Relaxed crystal structures

RbGaO2 (C2/c), relaxed in r2SCAN:
{"group": "C2/c", "cell": {"a": 6.358, "b": 10.051, "c": 5.116, "beta": 109.27}, "sites": [["Ga", "4e", 0, 0.9913, 0.25], ["Rb", "4e", 0, 0.3484, 0.25], ["O", "8f", 0.1673, 0.0901, 0.0789]]}

TlGaO2 (P212121), relaxed in r2SCAN:
{"group": "P2_12_12_1", "cell": {"a": 5.677, "b": 5.61, "c": 7.988}, "sites": [["Ga", "4a", 0.021, 0.2881, 0.1268], ["Tl", "4a", 0.4695, 0.7313, 0.1295], ["O", "4a", 0.0764, 0.0894, 0.307], ["O", "4a", 0.7982, 0.1554, 0.9886]]}

TlGaO2 (Cmce), relaxed in r2SCAN:
{"group": "Cmce", "cell": {"a": 5.91, "b": 11.144, "c": 8.652}, "sites": [["Tl", "8f", 0, 0.3353, 0.0074], ["Ga", "8f", 0, 0.0365, 0.1464], ["O", "8f", 0, 0.3869, 0.4497], ["O", "8e", 0.25, 0.0889, 0.25]]}

CsGaO2 (P212121), relaxed in PBEsol:
{"group": "P2_12_12_1", "cell": {"a": 5.865, "b": 5.878, "c": 8.091}, "sites": [["Ga", "4a", 0.0114, 0.2499, 0.1249], ["Cs", "4a", 0.4936, 0.7707, 0.1247], ["O", "4a", 0.0833, 0.0069, 0.2607], ["O", "4a", 0.7786, 0.167, 0.9828]]}

CsGaO2 (I-42d), relaxed in PBEsol:
{"group": "I-42d", "cell": {"a": 5.892, "c": 8.036}, "sites": [["Ga", "4a", 0, 0, 0], ["Cs", "4b", 0, 0, 0.5], ["O", "8d", 0.0863, 0.25, 0.125]]}
